Relaxed structures from a DFT study of interstitial Cu at the intrinsic stacking fault on (111) in GaN (F-43m)

They can include metastable forms and reference structures, such as a clean host or a free molecule. Learned potentials proposed many of the starting structures, and made any amorphous part.

A guest at one site (CuGa96N96, charge +1), relaxed in r2SCAN:
193
Lattice="9.543 -5.5097 0 0 11.0193 0 0 0 20.7713" pbc="T T T"
Cu 1.591 0.919 1.289
N 7.924 -2.739 1.947
N 6.366 0.003 1.948
N 9.538 0.003 1.948
N 7.951 2.75 1.948
N 4.799 2.771 1.947
N 3.185 5.513 1.948
N 6.356 5.512 1.948
N 1.59 8.233 1.947
N 4.771 8.259 1.948
N 3.232 -0.03 1.974
N 1.59 2.815 1.974
N 9.49 5.48 1.974
Ga 4.81 -0.941 2.621
Ga 7.951 -0.904 2.607
Ga 6.374 1.831 2.607
Ga 9.531 1.829 2.607
Ga 1.59 4.637 2.621
Ga 4.772 4.606 2.607
Ga 7.913 4.569 2.621
Ga 3.192 7.339 2.607
Ga 6.349 7.34 2.607
Ga 9.45 -3.619 2.683
Ga 3.273 1.89 2.683
Ga 1.59 9.995 2.683
N 9.535 -3.668 4.589
N 4.778 -0.922 4.561
N 7.954 -0.918 4.552
N 3.188 1.841 4.589
N 6.36 1.834 4.552
N 9.541 1.839 4.552
N 1.59 4.6 4.561
N 4.768 4.592 4.552
N 7.944 4.587 4.561
N 3.182 7.349 4.552
N 6.362 7.344 4.552
N 1.59 10.093 4.589
Ga 3.195 -1.843 5.224
Ga 6.37 -1.841 5.213
Ga 1.59 0.919 5.218
Ga 4.784 0.91 5.224
Ga 7.952 0.919 5.209
Ga 0 3.689 5.224
Ga 3.18 3.689 5.224
Ga 6.353 3.669 5.213
Ga 9.528 3.666 5.224
Ga 1.59 6.438 5.213
Ga 4.771 6.428 5.209
Ga 7.939 6.42 5.224
N 3.184 -1.837 7.159
N 6.365 -1.838 7.153
N 1.59 0.919 7.155
N 4.773 0.916 7.159
N 7.952 0.919 7.151
N 0 3.677 7.159
N 3.18 3.677 7.159
N 6.358 3.672 7.153
N 9.539 3.672 7.159
N 1.59 6.432 7.153
N 4.771 6.428 7.151
N 7.949 6.426 7.159
Ga 9.542 -5.51 7.809
Ga 4.775 -2.756 7.808
Ga 7.953 -2.755 7.809
Ga 3.181 0 7.809
Ga 6.365 -0.002 7.808
Ga 1.59 2.756 7.809
Ga 4.77 2.755 7.809
Ga 7.948 2.753 7.808
Ga 0 5.514 7.808
Ga 3.18 5.514 7.808
Ga 6.358 5.508 7.808
Ga 1.59 8.266 7.809
N 4.772 -2.755 9.748
N 7.952 -2.755 9.749
N -0.001 0 9.749
N 3.18 0 9.749
N 6.363 0 9.748
N 1.59 2.755 9.749
N 4.771 2.755 9.749
N 7.951 2.755 9.748
N -0.001 5.511 9.748
N 3.18 5.511 9.748
N 6.36 5.509 9.748
N 1.59 8.265 9.749
Ga 7.951 -4.591 10.393
Ga 3.181 -1.837 10.393
Ga 6.362 -1.836 10.394
Ga 1.59 0.919 10.394
Ga 4.771 0.918 10.393
Ga 7.952 0.919 10.395
Ga -0.001 3.674 10.393
Ga 3.18 3.674 10.393
Ga 6.361 3.673 10.394
Ga 9.542 3.673 10.393
Ga 1.59 6.429 10.394
Ga 4.771 6.428 10.395
N 7.952 -4.591 12.337
N 3.18 -1.837 12.337
N 6.36 -1.836 12.338
N 9.542 -1.836 12.337
N 1.59 0.919 12.338
N 4.771 0.919 12.337
N 7.952 0.919 12.34
N 3.181 3.673 12.337
N 6.363 3.674 12.338
N 1.59 6.427 12.338
N 4.771 6.428 12.34
N 0 9.183 12.337
Ga 9.542 -5.51 12.975
Ga 4.77 -2.754 12.978
Ga 7.951 -2.754 12.975
Ga 3.181 0 12.975
Ga 6.361 0.001 12.978
Ga 1.59 2.756 12.975
Ga 4.772 2.756 12.975
Ga 7.953 2.756 12.978
Ga -0.001 5.509 12.978
Ga 3.181 5.509 12.978
Ga 6.362 5.511 12.978
Ga 1.59 8.263 12.975
N 4.768 -2.754 14.928
N 7.948 -2.752 14.925
N -0.001 0 14.926
N 3.18 0 14.926
N 6.359 0.002 14.928
N 9.542 -0.003 14.928
N 1.59 2.755 14.926
N 4.774 2.757 14.925
N 7.955 2.756 14.928
N 3.181 5.507 14.928
N 6.363 5.512 14.928
N 1.59 8.261 14.925
Ga 6.358 -3.67 15.565
Ga 9.539 -3.671 15.556
Ga 4.77 -0.918 15.566
Ga 7.948 -0.916 15.565
Ga 3.184 1.839 15.557
Ga 6.365 1.84 15.565
Ga 1.59 4.591 15.566
Ga 4.775 4.593 15.565
Ga 7.952 4.592 15.566
Ga 0 7.343 15.565
Ga 3.18 7.343 15.565
Ga 1.59 10.097 15.556
N 6.355 -3.667 17.518
N 9.536 -3.669 17.512
N 4.768 -0.916 17.522
N 7.944 -0.915 17.518
N 3.187 1.841 17.512
N 6.368 1.842 17.518
N 1.59 4.589 17.522
N 4.779 4.595 17.518
N 7.954 4.593 17.522
N 0.001 7.338 17.518
N 3.179 7.338 17.518
N 1.59 10.094 17.512
Ga 7.942 -4.585 18.144
Ga 9.532 -1.83 18.144
Ga 1.59 0.919 18.108
Ga 4.781 0.924 18.144
Ga 3.19 3.679 18.144
Ga -0.001 9.172 18.144
Ga 3.18 9.172 18.144
Ga 6.358 -1.834 18.164
Ga 7.952 0.919 18.161
Ga 6.365 3.676 18.164
Ga 1.59 6.424 18.164
Ga 4.771 6.428 18.161
N 1.59 0.919 20.049
N 6.361 -1.836 20.121
N 9.519 -1.815 20.104
N 4.801 0.928 20.104
N 7.952 0.919 20.116
N 9.535 3.642 20.104
N 3.204 3.695 20.104
N 6.362 3.674 20.121
N 1.59 6.427 20.121
N 4.771 6.428 20.116
N 7.921 6.438 20.104
N 3.187 9.152 20.104
Ga 3.275 -0.054 20.686
Ga 1.59 2.865 20.686
Ga 9.448 5.455 20.686
Ga 7.947 -2.752 20.766
Ga 6.379 -0.004 20.768
Ga 9.538 0.018 20.768
Ga 7.939 2.742 20.768
Ga 4.776 2.758 20.766
Ga 3.185 5.528 20.768
Ga 6.344 5.505 20.768
Ga 1.59 8.259 20.766
Ga 4.784 8.252 20.768

A guest at one site (CuGa96N96, charge +1), relaxed in r2SCAN:
193
Lattice="9.543 -5.5097 0 0 11.0193 0 0 0 20.7713" pbc="T T T"
N 4.771 -2.755 1.949
N 7.952 -2.747 1.938
N 0.006 -0.003 1.938
N 3.174 -0.003 1.938
N 6.34 0.013 1.932
N 9.536 -0.003 1.938
N 1.59 2.755 1.936
N 4.771 2.762 1.938
N 7.952 2.755 1.949
N 3.187 5.506 1.938
N 6.384 5.522 1.933
N 1.59 8.239 1.933
Ga 7.926 -0.903 2.539
Ga 4.798 4.607 2.539
Ga 1.59 10.071 2.539
Ga 6.367 -3.665 2.585
Ga 4.762 -0.917 2.585
Ga 0 1.837 2.564
Ga 3.181 1.837 2.564
Ga 6.356 1.844 2.585
Ga 9.539 1.828 2.585
Ga 1.59 4.591 2.564
Ga 7.962 4.592 2.585
Ga 3.185 7.338 2.585
N 6.376 -3.655 4.541
N 9.534 -3.678 4.525
N 4.748 -0.915 4.541
N 7.854 -0.861 4.499
N 3.19 1.832 4.525
N 9.534 1.815 4.541
N 6.347 1.855 4.541
N 1.59 4.602 4.525
N 4.869 4.648 4.499
N 7.976 4.595 4.541
N 3.189 7.324 4.541
N 1.59 9.988 4.499
Ga 9.37 -1.737 5.102
Ga 1.591 0.72 5.103
Ga 3.353 3.772 5.103
Ga 6.318 -1.831 5.197
Ga 4.774 0.917 5.199
Ga 7.926 0.954 5.197
Ga 9.525 3.633 5.197
Ga 6.405 3.678 5.197
Ga 1.59 6.431 5.199
Ga 7.95 6.427 5.199
Ga 4.797 6.463 5.197
Ga 3.198 9.143 5.197
Cu 1.589 2.756 5.891
N 7.953 -4.591 7.146
N 6.358 -1.834 7.142
N 4.771 0.918 7.146
N 7.948 0.921 7.142
N 6.366 3.676 7.142
N 1.59 6.428 7.146
N 4.776 6.43 7.142
N 0 9.178 7.142
N 3.181 9.178 7.142
N 9.532 -1.83 7.154
N 1.59 0.905 7.154
N 3.192 3.68 7.154
Ga 4.771 -2.755 7.805
Ga 7.94 -2.758 7.805
Ga 3.19 -0.009 7.805
Ga 6.361 0 7.803
Ga 9.54 0.012 7.805
Ga 4.783 2.752 7.805
Ga 7.952 2.755 7.805
Ga 3.184 5.522 7.805
Ga 6.362 5.51 7.803
Ga 9.534 5.501 7.805
Ga 1.59 8.264 7.803
Ga 1.591 2.755 8.049
N 4.771 -2.755 9.744
N 7.952 -2.754 9.75
N 0 0 9.75
N 3.181 0 9.75
N 6.361 0.001 9.745
N 4.771 2.755 9.75
N 7.952 2.755 9.744
N 0 5.51 9.75
N 3.181 5.51 9.75
N 6.363 5.51 9.745
N 1.59 8.264 9.745
N 1.59 2.755 9.889
Ga 6.358 -1.835 10.4
Ga 9.508 -1.816 10.445
Ga 1.59 0.878 10.445
Ga 4.773 0.918 10.404
Ga 7.949 0.921 10.4
Ga 3.216 3.693 10.445
Ga 6.366 3.675 10.4
Ga 9.542 3.669 10.4
Ga 1.59 6.429 10.404
Ga 4.775 6.431 10.4
Ga 7.951 6.427 10.404
Ga 3.182 9.179 10.4
N 7.953 -4.591 12.345
N 3.181 -1.837 12.341
N 6.361 -1.836 12.341
N 4.771 0.919 12.345
N 7.952 0.919 12.341
N 6.363 3.673 12.341
N 1.59 6.428 12.345
N 4.772 6.429 12.341
N -0.001 9.182 12.341
N 9.535 -1.832 12.37
N 1.59 0.909 12.37
N 3.188 3.678 12.37
Ga 4.771 -2.755 12.99
Ga 7.945 -2.757 13.001
Ga 3.187 -0.005 13.001
Ga 6.363 0 12.99
Ga 9.541 0.008 13.001
Ga 1.59 2.755 12.998
Ga 4.779 2.752 13.001
Ga 7.952 2.755 12.99
Ga 3.182 5.518 13.001
Ga 6.361 5.509 12.99
Ga 9.537 5.504 13.001
Ga 1.59 8.266 12.99
N 4.771 -2.755 14.935
N 7.95 -2.756 14.942
N 3.183 -0.002 14.942
N 6.363 0 14.935
N 1.59 2.755 14.939
N 4.774 2.754 14.942
N 7.952 2.755 14.935
N -0.001 5.513 14.942
N 3.181 5.513 14.942
N 6.361 5.509 14.935
N 9.54 5.508 14.942
N 1.59 8.266 14.935
Ga 1.59 -0.919 15.584
Ga 4.774 -0.919 15.583
Ga 7.952 -0.918 15.584
Ga -0.001 1.836 15.582
Ga 3.181 1.836 15.582
Ga 6.364 1.835 15.583
Ga 1.59 4.592 15.582
Ga 4.772 4.592 15.584
Ga 7.95 4.59 15.583
Ga 0 7.349 15.583
Ga 3.181 7.349 15.583
Ga 6.359 7.345 15.583
N 6.361 -3.673 17.53
N 1.59 -0.919 17.53
N 4.772 -0.919 17.53
N 7.951 -0.918 17.53
N 0 1.837 17.528
N 3.18 1.837 17.528
N 6.362 1.837 17.53
N 1.59 4.591 17.528
N 4.772 4.592 17.53
N 7.952 4.591 17.53
N -0.001 7.347 17.53
N 3.181 7.347 17.53
Ga 7.953 -4.591 18.166
Ga 3.181 -1.837 18.171
Ga 6.361 -1.837 18.171
Ga 1.59 0.918 18.168
Ga 4.77 0.919 18.166
Ga 7.952 0.919 18.171
Ga 0 3.673 18.168
Ga 3.181 3.673 18.168
Ga 6.362 3.673 18.171
Ga 1.59 6.427 18.166
Ga 4.771 6.429 18.171
Ga -0.001 9.183 18.171
N 7.957 -4.588 20.116
N 6.36 -1.835 20.122
N 1.59 0.918 20.118
N 4.766 0.921 20.116
N 7.95 0.919 20.122
N -0.001 3.673 20.118
N 3.181 3.673 20.118
N 6.364 3.675 20.122
N 1.59 6.422 20.116
N 4.774 6.429 20.123
N 0 9.18 20.122
N 3.18 9.18 20.123
Ga 4.771 -2.755 20.764
Ga 7.952 -2.753 20.753
Ga 0.001 -0.001 20.753
Ga 3.18 -0.001 20.753
Ga 6.353 0.005 20.751
Ga 9.541 0 20.753
Ga 1.59 2.755 20.752
Ga 4.772 2.756 20.753
Ga 7.952 2.755 20.764
Ga 3.182 5.509 20.753
Ga 6.37 5.515 20.752
Ga 1.59 8.255 20.752

A guest at one site (CuGa96N96, charge +1), relaxed in r2SCAN:
193
Lattice="9.543 -5.5097 0 0 11.0193 0 0 0 20.7713" pbc="T T T"
Ga 4.775 -2.757 0.015
Ga 7.954 -2.756 0.016
Ga -0.001 -0.001 0.017
Ga 3.182 -0.001 0.017
Ga 6.365 -0.003 0.015
Ga 1.591 2.755 0.017
Ga 4.77 2.754 0.016
Ga 7.949 2.753 0.015
Ga 0.001 5.513 0.015
Ga 3.18 5.513 0.015
Ga 6.359 5.507 0.015
Ga 1.591 8.266 0.016
N 4.773 -2.756 1.957
N 7.954 -2.756 1.958
N 0 0 1.959
N 3.181 0 1.959
N 6.363 -0.001 1.957
N 1.591 2.754 1.959
N 4.77 2.754 1.958
N 7.951 2.754 1.957
N 0 5.511 1.957
N 3.181 5.511 1.957
N 6.361 5.508 1.957
N 1.591 8.265 1.958
Ga 6.363 -3.674 2.603
Ga 1.591 -0.918 2.605
Ga 4.772 -0.919 2.603
Ga 7.954 -0.919 2.603
Ga 0.001 1.836 2.605
Ga 3.181 1.836 2.605
Ga 6.361 1.835 2.603
Ga 1.591 4.592 2.603
Ga 4.771 4.591 2.603
Ga 7.952 4.591 2.603
Ga 0 7.347 2.603
Ga 3.181 7.347 2.603
N 6.362 -3.674 4.549
N 4.771 -0.919 4.549
N 7.953 -0.919 4.549
N 6.362 1.836 4.549
N 1.591 4.591 4.549
N 4.771 4.591 4.549
N 7.953 4.591 4.549
N 0 7.346 4.549
N 3.181 7.346 4.549
N 1.591 -0.918 4.552
N 0 1.836 4.552
N 3.181 1.836 4.552
Ga 7.952 -4.592 5.191
Ga 3.182 -1.838 5.191
Ga 6.362 -1.837 5.19
Ga 1.591 0.918 5.194
Ga 4.772 0.918 5.191
Ga 7.953 0.918 5.19
Ga 0 3.674 5.191
Ga 3.181 3.674 5.191
Ga 6.362 3.673 5.19
Ga 1.591 6.428 5.19
Ga 4.772 6.428 5.19
Ga -0.001 9.182 5.191
N 6.362 -1.837 7.139
N 9.542 -1.835 7.142
N 1.591 0.918 7.148
N 4.774 0.918 7.142
N 7.953 0.918 7.14
N 3.182 3.675 7.142
N 6.362 3.673 7.139
N 9.542 3.671 7.142
N 1.591 6.427 7.139
N 4.772 6.428 7.14
N 7.95 6.427 7.142
N 3.182 9.18 7.142
Ga 4.774 -2.757 7.78
Ga 7.951 -2.754 7.778
Ga 3.186 -0.003 7.777
Ga 6.365 -0.002 7.78
Ga 1.591 2.76 7.777
Ga 4.773 2.756 7.778
Ga 7.95 2.753 7.78
Ga 0 5.513 7.78
Ga 3.181 5.513 7.78
Ga 6.359 5.508 7.78
Ga 9.539 5.507 7.777
Ga 1.591 8.262 7.778
N 4.776 -2.758 9.732
N 7.949 -2.753 9.73
N 3.189 -0.005 9.733
N 6.367 -0.003 9.732
N 1.591 2.763 9.733
N 4.775 2.757 9.73
N 7.948 2.752 9.732
N 0 5.515 9.732
N 3.181 5.515 9.732
N 6.357 5.507 9.732
N 9.535 5.505 9.733
N 1.591 8.26 9.73
Ga 1.59 0.918 10.324
Ga 6.36 -1.836 10.375
Ga 9.533 -1.829 10.356
Ga 4.783 0.923 10.356
Ga 7.953 0.918 10.373
Ga 3.191 3.68 10.356
Ga 6.364 3.674 10.375
Ga 9.541 3.661 10.356
Ga 1.591 6.425 10.375
Ga 4.772 6.428 10.373
Ga 7.941 6.432 10.356
Ga 3.183 9.17 10.356
N 6.361 -1.837 12.33
N 9.52 -1.815 12.314
N 1.59 0.918 12.266
N 4.802 0.927 12.314
N 7.952 0.918 12.327
N 9.536 3.642 12.314
N 3.204 3.694 12.314
N 6.363 3.673 12.33
N 1.59 6.427 12.33
N 4.771 6.428 12.327
N 7.922 6.437 12.314
N 3.188 9.152 12.314
Ga 3.273 -0.054 12.894
Ga 1.59 2.861 12.894
Ga 9.451 5.456 12.894
Ga 7.948 -2.753 12.972
Ga 6.379 -0.005 12.976
Ga 9.538 0.017 12.976
Ga 7.94 2.742 12.976
Ga 4.776 2.757 12.972
Ga 3.186 5.527 12.976
Ga 6.345 5.505 12.976
Ga 1.59 8.259 12.972
Ga 4.784 8.252 12.976
Cu 1.591 0.918 14.284
N 7.924 -2.739 14.925
N 6.367 0.002 14.927
N 9.538 0.003 14.927
N 7.952 2.749 14.927
N 4.8 2.771 14.925
N 3.186 5.513 14.927
N 6.357 5.512 14.927
N 1.59 8.232 14.925
N 4.772 8.258 14.927
N 3.235 -0.032 14.952
N 1.59 2.817 14.952
N 9.489 5.478 14.952
Ga 4.811 -0.942 15.601
Ga 7.952 -0.905 15.587
Ga 6.375 1.83 15.587
Ga 9.531 1.828 15.587
Ga 1.591 4.637 15.601
Ga 4.772 4.605 15.587
Ga 7.913 4.568 15.601
Ga 3.193 7.338 15.587
Ga 6.349 7.339 15.587
Ga 9.449 -3.619 15.663
Ga 3.275 1.89 15.663
Ga 1.59 9.992 15.663
N 4.779 -0.923 17.541
N 7.955 -0.918 17.531
N 6.361 1.834 17.531
N 9.541 1.838 17.531
N 1.59 4.6 17.541
N 4.769 4.591 17.531
N 7.945 4.587 17.541
N 3.183 7.348 17.531
N 6.363 7.343 17.531
N 9.535 -3.669 17.568
N 3.189 1.841 17.568
N 1.59 10.092 17.568
Ga 3.195 -1.844 18.204
Ga 6.371 -1.842 18.193
Ga 1.591 0.918 18.197
Ga 4.785 0.909 18.204
Ga 7.952 0.918 18.189
Ga 0.001 3.689 18.204
Ga 3.18 3.689 18.204
Ga 6.353 3.668 18.193
Ga 9.529 3.666 18.204
Ga 1.591 6.437 18.193
Ga 4.771 6.428 18.189
Ga 7.939 6.419 18.204
N 3.184 -1.838 20.14
N 6.366 -1.839 20.133
N 1.59 0.918 20.135
N 4.774 0.916 20.14
N 7.952 0.918 20.131
N 0.001 3.676 20.14
N 3.18 3.676 20.14
N 6.358 3.671 20.133
N 9.54 3.672 20.14
N 1.59 6.432 20.133
N 4.771 6.428 20.131
N 7.95 6.425 20.14

A guest at one site (CuGa96N96, charge +1), relaxed in r2SCAN:
193
Lattice="9.543 -5.5097 0 0 11.0193 0 0 0 20.7713" pbc="T T T"
Ga 7.951 -2.755 0.003
Ga 0 0.001 0
Ga 3.18 0 0.001
Ga 6.36 0.001 0
Ga 9.542 0.001 0.003
Ga 1.59 2.755 0.001
Ga 4.771 2.755 0.001
Ga 7.953 2.755 0.003
Ga 3.18 5.509 0
Ga 6.362 5.51 0.003
Ga 1.59 8.264 0.003
Ga 4.771 8.264 0.003
N 0.002 0.002 1.949
N 6.359 0.002 1.949
N 3.18 5.506 1.949
N 7.95 -2.753 1.953
N 3.18 0 1.951
N 9.54 0.001 1.953
N 1.589 2.755 1.951
N 4.771 2.755 1.951
N 7.954 2.756 1.953
N 6.363 5.511 1.953
N 1.59 8.262 1.953
N 4.771 8.262 1.953
Ga 6.361 -3.673 2.595
Ga 9.541 -3.672 2.587
Ga 4.771 -0.92 2.587
Ga 7.947 -0.916 2.588
Ga 3.18 1.837 2.586
Ga 6.363 1.838 2.587
Ga 1.588 4.592 2.587
Ga 4.773 4.592 2.587
Ga 7.957 4.594 2.588
Ga -0.001 7.346 2.595
Ga 3.18 7.341 2.588
Ga 1.59 10.099 2.587
N 6.361 -3.673 4.55
N 9.54 -3.669 4.542
N 4.768 -0.922 4.542
N 7.941 -0.912 4.541
N 3.18 1.837 4.541
N 6.363 1.841 4.542
N 1.585 4.591 4.542
N 4.776 4.591 4.542
N 7.963 4.598 4.541
N -0.001 7.346 4.55
N 3.18 7.333 4.541
N 1.592 10.097 4.542
Ga 7.953 -4.588 5.187
Ga 6.358 -1.837 5.187
Ga 9.528 -1.828 5.163
Ga 1.587 0.916 5.165
Ga 4.774 0.916 5.165
Ga 7.95 0.922 5.187
Ga 3.18 3.677 5.165
Ga 6.376 3.681 5.163
Ga 1.588 6.425 5.187
Ga 4.773 6.425 5.187
Ga 0.003 9.182 5.187
Ga 3.18 9.166 5.163
N 7.956 -4.585 7.143
N 6.354 -1.836 7.143
N 9.504 -1.814 7.12
N 1.582 0.914 7.127
N 4.779 0.914 7.127
N 7.948 0.924 7.143
N 3.18 3.683 7.127
N 6.4 3.695 7.12
N 1.587 6.421 7.143
N 4.774 6.421 7.143
N 3.18 9.139 7.12
N 0.007 9.183 7.143
Ga 3.18 -0.076 7.713
Ga 1.524 2.793 7.713
Ga 4.837 2.793 7.713
Ga 7.937 -2.754 7.79
Ga 6.367 -0.003 7.786
Ga 9.534 0.013 7.79
Ga 7.967 2.755 7.79
Ga 3.18 5.516 7.786
Ga 6.369 5.523 7.79
Ga 9.537 5.507 7.786
Ga 1.583 8.251 7.79
Ga 4.778 8.251 7.79
Cu 3.18 1.837 9.171
N 4.776 -2.757 9.741
N 7.948 -2.759 9.741
N 6.395 -0.019 9.74
N 7.956 2.751 9.741
N 0 5.515 9.741
N 3.18 5.549 9.74
N 6.36 5.515 9.741
N 9.509 5.49 9.74
N 1.584 8.263 9.741
N 3.18 -0.06 9.755
N 1.538 2.785 9.755
N 4.823 2.785 9.755
Ga 6.365 -1.852 10.4
Ga 9.503 -1.814 10.408
Ga 7.967 0.923 10.4
Ga 6.4 3.696 10.408
Ga 9.539 3.657 10.4
Ga 1.578 6.439 10.4
Ga 4.783 6.439 10.4
Ga 7.936 6.433 10.4
Ga 3.18 9.138 10.408
Ga 1.483 0.856 10.481
Ga 4.878 0.856 10.481
Ga 3.18 3.797 10.481
N 7.951 -4.591 12.344
N 6.362 -1.837 12.344
N 9.538 -1.834 12.346
N 7.953 0.918 12.344
N 6.366 3.676 12.346
N 9.542 3.672 12.344
N 1.589 6.429 12.344
N 4.771 6.429 12.344
N 3.18 9.178 12.346
N 1.58 0.913 12.381
N 4.781 0.913 12.381
N 3.18 3.685 12.381
Ga 4.774 -2.755 13.002
Ga 7.95 -2.757 13.002
Ga 3.18 -0.012 13.009
Ga 6.381 -0.011 13.021
Ga 1.579 2.761 13.009
Ga 4.782 2.761 13.009
Ga 7.953 2.752 13.002
Ga 0.001 5.512 13.002
Ga 3.18 5.532 13.021
Ga 6.36 5.512 13.002
Ga 9.523 5.498 13.021
Ga 1.587 8.264 13.002
N 4.771 -2.754 14.942
N 7.952 -2.756 14.942
N 3.18 -0.002 14.945
N 1.588 2.756 14.945
N 4.772 2.756 14.945
N 7.951 2.754 14.942
N 0 5.51 14.942
N 6.36 5.51 14.942
N 1.589 8.265 14.942
N 6.366 -0.003 14.953
N 3.18 5.515 14.953
N 9.538 5.507 14.953
Ga 6.361 -3.673 15.595
Ga 9.541 -3.673 15.598
Ga 4.772 -0.92 15.598
Ga 7.957 -0.921 15.6
Ga 3.18 1.837 15.594
Ga 6.363 1.836 15.598
Ga 1.589 4.593 15.598
Ga 4.772 4.593 15.598
Ga 7.947 4.589 15.6
Ga -0.001 7.346 15.595
Ga 3.18 7.352 15.6
Ga 1.589 10.1 15.598
N 6.361 -3.673 17.537
N 1.59 -0.919 17.539
N 4.771 -0.919 17.539
N 7.953 -0.919 17.54
N -0.001 1.837 17.539
N 3.18 1.837 17.536
N 6.362 1.837 17.539
N 1.589 4.592 17.539
N 4.771 4.592 17.539
N 7.95 4.591 17.54
N -0.001 7.346 17.537
N 3.18 7.348 17.54
Ga 7.951 -4.591 18.185
Ga 3.18 -1.836 18.188
Ga 6.362 -1.837 18.185
Ga 1.59 0.918 18.184
Ga 4.771 0.918 18.184
Ga 7.952 0.918 18.185
Ga 0 3.673 18.188
Ga 3.18 3.673 18.184
Ga 6.361 3.673 18.188
Ga 1.59 6.428 18.185
Ga 4.771 6.428 18.185
Ga -0.001 9.182 18.185
N 7.952 -4.591 20.131
N 3.18 -1.837 20.133
N 6.361 -1.837 20.131
N 9.542 -1.836 20.133
N 1.591 0.919 20.129
N 4.77 0.919 20.129
N 7.952 0.919 20.131
N 3.18 3.672 20.129
N 6.362 3.673 20.133
N 1.589 6.428 20.131
N 4.771 6.428 20.131
N 0 9.183 20.131
